Relaxed crystal structures

MoInB (Cmcm), relaxed in r2SCAN+rVV10:
{"group": "Cmcm", "cell": {"a": 3.065, "b": 19.142, "c": 3.026}, "sites": [["Mo", "4c", 0, 0.4356, 0.25], ["In", "4c", 0, 0.1757, 0.25], ["B", "4c", 0, 0.0254, 0.25]]}

NbInB (Cmcm), relaxed in r2SCAN+rVV10:
{"group": "Cmcm", "cell": {"a": 3.182, "b": 19.727, "c": 3.015}, "sites": [["Nb", "4c", 0, 0.4322, 0.25], ["In", "4c", 0, 0.1787, 0.25], ["B", "4c", 0, 0.0213, 0.25]]}

NbIn (P4/nmm), relaxed in r2SCAN+rVV10:
{"group": "P4/nmm", "origin": 2, "cell": {"a": 3.596, "c": 6.185}, "sites": [["Nb", "2c", 0.25, 0.25, 0.0973], ["In", "2c", 0.25, 0.25, 0.6279]]}

NbIn (P4/nmm), relaxed in r2SCAN+rVV10:
{"group": "P4/nmm", "origin": 2, "cell": {"a": 3.262, "c": 16.209}, "sites": [["Nb", "2c", 0.25, 0.25, 0.0482], ["Nb", "2c", 0.25, 0.25, 0.8493], ["In", "2c", 0.25, 0.25, 0.2681], ["In", "2c", 0.25, 0.25, 0.5789]]}

ZrIn2SiTe (P4/nmm), relaxed in r2SCAN+rVV10:
{"group": "P4/nmm", "origin": 2, "cell": {"a": 3.707, "c": 16.916}, "sites": [["Si", "2a", 0.75, 0.25, 0], ["Zr", "2c", 0.25, 0.25, 0.1248], ["Te", "2c", 0.25, 0.25, 0.7964], ["In", "2c", 0.25, 0.25, 0.3378], ["In", "2c", 0.25, 0.25, 0.5562]]}

Zr2In2Si3Te (Cmcm), relaxed in r2SCAN+rVV10:
{"group": "Cmcm", "cell": {"a": 3.692, "b": 49.005, "c": 3.678}, "sites": [["Zr", "4c", 0, 0.0317, 0.25], ["Zr", "4c", 0, 0.3815, 0.25], ["Si", "4c", 0, 0.4842, 0.25], ["Si", "4c", 0, 0.9243, 0.25], ["Si", "4c", 0, 0.5756, 0.25], ["Te", "4c", 0, 0.1462, 0.25], ["In", "4c", 0, 0.3072, 0.25], ["In", "4c", 0, 0.2304, 0.25]]}

ZrTiIn2Si3Te (Cmcm), relaxed in r2SCAN+rVV10:
{"group": "Cmcm", "cell": {"a": 3.604, "b": 48.695, "c": 3.616}, "sites": [["Ti", "4c", 0, 0.0278, 0.25], ["Zr", "4c", 0, 0.3879, 0.25], ["Si", "4c", 0, 0.4837, 0.25], ["Si", "4c", 0, 0.9312, 0.25], ["Si", "4c", 0, 0.5689, 0.25], ["Te", "4c", 0, 0.1415, 0.25], ["In", "4c", 0, 0.3103, 0.25], ["In", "4c", 0, 0.2297, 0.25]]}

Zr3TiIn4Si6Te2 (Amm2), relaxed in r2SCAN+rVV10:
{"group": "Amm2", "cell": {"a": 3.647, "b": 3.647, "c": 48.937}, "sites": [["Ti", "2a", 0, 0, 0.0272], ["Si", "2a", 0, 0, 0.4844], ["Si", "2a", 0, 0, 0.9236], ["Si", "2a", 0, 0, 0.568], ["Zr", "2a", 0, 0, 0.3806], ["Te", "2a", 0, 0, 0.1394], ["In", "2a", 0, 0, 0.3049], ["In", "2a", 0, 0, 0.226], ["Zr", "2b", 0.5, 0, 0.9678], ["Si", "2b", 0.5, 0, 0.5163], ["Si", "2b", 0.5, 0, 0.068], ["Si", "2b", 0.5, 0, 0.4237], ["Zr", "2b", 0.5, 0, 0.6108], ["Te", "2b", 0.5, 0, 0.8522], ["In", "2b", 0.5, 0, 0.687], ["In", "2b", 0.5, 0, 0.766]]}

Zr3TiIn4Si6Te2 (Amm2), relaxed in r2SCAN:
{"group": "Amm2", "cell": {"a": 3.652, "b": 3.651, "c": 49.697}, "sites": [["Ti", "2a", 0, 0, 0.027], ["Si", "2a", 0, 0, 0.4847], ["Si", "2a", 0, 0, 0.9245], ["Si", "2a", 0, 0, 0.5673], ["Zr", "2a", 0, 0, 0.3821], ["Te", "2a", 0, 0, 0.138], ["In", "2a", 0, 0, 0.3054], ["In", "2a", 0, 0, 0.2261], ["Zr", "2b", 0.5, 0, 0.9682], ["Si", "2b", 0.5, 0, 0.5161], ["Si", "2b", 0.5, 0, 0.0672], ["Si", "2b", 0.5, 0, 0.4246], ["Zr", "2b", 0.5, 0, 0.6095], ["Te", "2b", 0.5, 0, 0.8538], ["In", "2b", 0.5, 0, 0.6868], ["In", "2b", 0.5, 0, 0.7661]]}

Zr3TiIn4Si6Te2 (P21/m), relaxed in r2SCAN+rVV10:
{"group": "P2_1/m", "cell": {"a": 7.302, "b": 3.645, "c": 24.482, "beta": 94.31}, "sites": [["Ti", "2e", 0.0154, 0.25, 0.0609], ["Zr", "2e", 0.5149, 0.25, 0.0591], ["Si", "2e", 0.226, 0.25, 0.9679], ["Si", "2e", 0.7577, 0.25, 0.9679], ["Si", "2e", 0.9637, 0.25, 0.8555], ["Si", "2e", 0.4634, 0.25, 0.854], ["Si", "2e", 0.2831, 0.25, 0.1451], ["Si", "2e", 0.7905, 0.25, 0.1451], ["Zr", "2e", 0.1905, 0.25, 0.7687], ["Zr", "2e", 0.6928, 0.25, 0.7686], ["Te", "2e", 0.0726, 0.25, 0.2886], ["Te", "2e", 0.5726, 0.25, 0.288], ["In", "2e", 0.1545, 0.25, 0.6166], ["In", "2e", 0.6544, 0.25, 0.6169], ["In", "2e", 0.1153, 0.25, 0.4602], ["In", "2e", 0.6146, 0.25, 0.46]]}

Zr3TiIn4Si6Te2 (Pm), relaxed in r2SCAN+rVV10:
{"group": "Pm", "cell": {"a": 10.851, "b": 3.619, "c": 25.772, "beta": 91.72}, "sites": [["Ti", "1a", 0, 0, 0.053], ["Ti", "1a", 0.3338, 0, 0.0527], ["Ti", "1a", 0.6673, 0, 0.0531], ["Si", "1a", 0.1613, 0, 0.9713], ["Si", "1a", 0.4947, 0, 0.9714], ["Si", "1a", 0.8276, 0, 0.9714], ["Si", "1a", -0.0139, 0, 0.855], ["Si", "1a", 0.3197, 0, 0.8546], ["Si", "1a", 0.6525, 0, 0.8545], ["Si", "1a", 0.1726, 0, 0.1304], ["Si", "1a", 0.5059, 0, 0.1304], ["Si", "1a", 0.8393, 0, 0.1309], ["Zr", "1a", 0.1464, 0, 0.7732], ["Zr", "1a", 0.4803, 0, 0.7721], ["Zr", "1a", 0.8144, 0, 0.773], ["Te", "1a", 0.0174, 0, 0.2681], ["Te", "1a", 0.3489, 0, 0.2681], ["Te", "1a", 0.6811, 0, 0.2683], ["Zr", "1b", -0.0079, 0.5, 0.9392], ["Zr", "1b", 0.3258, 0.5, 0.939], ["Zr", "1b", 0.6587, 0.5, 0.9389], ["Si", "1b", 0.1655, 0.5, 0.0322], ["Si", "1b", 0.4991, 0.5, 0.0322], ["Si", "1b", 0.8321, 0.5, 0.0322], ["Si", "1b", 0.0057, 0.5, 0.1307], ["Si", "1b", 0.3393, 0.5, 0.1303], ["Si", "1b", 0.6728, 0.5, 0.1308], ["Si", "1b", 0.1529, 0.5, 0.8552], ["Si", "1b", 0.4862, 0.5, 0.8546], ["Si", "1b", 0.8196, 0.5, 0.8551], ["Zr", "1b", 0.179, 0.5, 0.2118], ["Zr", "1b", 0.5111, 0.5, 0.212], ["Zr", "1b", 0.845, 0.5, 0.2128], ["Te", "1b", -0.0234, 0.5, 0.717], ["Te", "1b", 0.308, 0.5, 0.7171], ["Te", "1b", 0.6443, 0.5, 0.7169], ["In", "1a", 0.1116, 0, 0.3889], ["In", "1a", 0.6078, 0, 0.3887], ["In", "1b", 0.361, 0.5, 0.3892], ["In", "1b", 0.8596, 0.5, 0.3873], ["In", "1a", 0.2919, 0, 0.4936], ["In", "1a", 0.7848, 0, 0.4892], ["In", "1b", 0.0333, 0.5, 0.4916], ["In", "1b", 0.5402, 0.5, 0.496], ["In", "1b", 0.2141, 0.5, 0.5963], ["In", "1b", 0.7168, 0.5, 0.5965], ["In", "1a", 0.9639, 0, 0.5963], ["In", "1a", 0.4654, 0, 0.598]]}

Zr2In2Si3Te (P21/m), relaxed in r2SCAN+rVV10:
{"group": "P2_1/m", "cell": {"a": 10.978, "b": 3.647, "c": 25.884, "beta": 91.15}, "sites": [["Zr", "2e", 0.1695, 0.25, 0.0604], ["Zr", "2e", 0.5031, 0.25, 0.0607], ["Zr", "2e", 0.8359, 0.25, 0.0607], ["Si", "2e", 0.9987, 0.25, 0.9703], ["Si", "2e", 0.3321, 0.25, 0.9704], ["Si", "2e", 0.6651, 0.25, 0.9703], ["Si", "2e", 0.1601, 0.25, 0.8557], ["Si", "2e", 0.4927, 0.25, 0.8556], ["Si", "2e", 0.8266, 0.25, 0.8561], ["Si", "2e", 0.0068, 0.25, 0.1439], ["Si", "2e", 0.3401, 0.25, 0.1438], ["Si", "2e", 0.6736, 0.25, 0.1444], ["Zr", "2e", 0.989, 0.25, 0.7751], ["Zr", "2e", 0.3223, 0.25, 0.774], ["Zr", "2e", 0.6569, 0.25, 0.7751], ["Te", "2e", 0.1798, 0.25, 0.2799], ["Te", "2e", 0.5118, 0.25, 0.2796], ["Te", "2e", 0.8485, 0.25, 0.2803], ["In", "2e", 0.9502, 0.25, 0.4002], ["In", "2e", 0.4428, 0.25, 0.3983], ["In", "2e", 0.1334, 0.25, 0.5016], ["In", "2e", 0.6213, 0.25, 0.4956], ["In", "2e", 0.8007, 0.25, 0.6022], ["In", "2e", 0.3056, 0.25, 0.6058]]}

Zr2In2Si3Te (Pmmn), relaxed in r2SCAN+rVV10:
{"group": "Pmmn", "origin": 2, "cell": {"a": 3.691, "b": 3.667, "c": 49.505}, "sites": [["Te", "2b", 0.25, 0.75, 0.0301], ["Zr", "2b", 0.25, 0.75, 0.9423], ["Si", "2a", 0.25, 0.25, 0.1003], ["Si", "2a", 0.25, 0.25, 0.8995], ["Zr", "2b", 0.25, 0.75, 0.1439], ["Si", "2b", 0.25, 0.75, 0.8403], ["Si", "2a", 0.25, 0.25, 0.8091], ["Zr", "2a", 0.25, 0.25, 0.2067], ["Si", "2b", 0.25, 0.75, 0.2503], ["Si", "2b", 0.25, 0.75, 0.7499], ["Zr", "2a", 0.25, 0.25, 0.7074], ["Te", "2a", 0.25, 0.25, 0.3201], ["In", "2a", 0.25, 0.25, 0.6344], ["In", "2a", 0.25, 0.25, 0.4037], ["In", "2a", 0.25, 0.25, 0.5576], ["In", "2a", 0.25, 0.25, 0.4804]]}

Zr2In2Si3Te (Pmmm), relaxed in r2SCAN+rVV10:
{"group": "Pmmm", "cell": {"a": 3.688, "b": 3.669, "c": 49.563}, "sites": [["In", "1b", 0.5, 0, 0], ["Te", "2r", 0, 0.5, 0.0473], ["Zr", "2s", 0.5, 0, 0.0757], ["Si", "2q", 0, 0, 0.1178], ["Si", "2t", 0.5, 0.5, 0.1179], ["Zr", "2r", 0, 0.5, 0.1613], ["Si", "2s", 0.5, 0, 0.1771], ["Si", "2t", 0.5, 0.5, 0.2083], ["Zr", "2q", 0, 0, 0.2241], ["Si", "2r", 0, 0.5, 0.2677], ["Si", "2s", 0.5, 0, 0.2676], ["Zr", "2t", 0.5, 0.5, 0.3099], ["Te", "2q", 0, 0, 0.3375], ["In", "2t", 0.5, 0.5, 0.384], ["In", "2q", 0, 0, 0.422], ["In", "2t", 0.5, 0.5, 0.4612], ["In", "1c", 0, 0, 0.5]]}
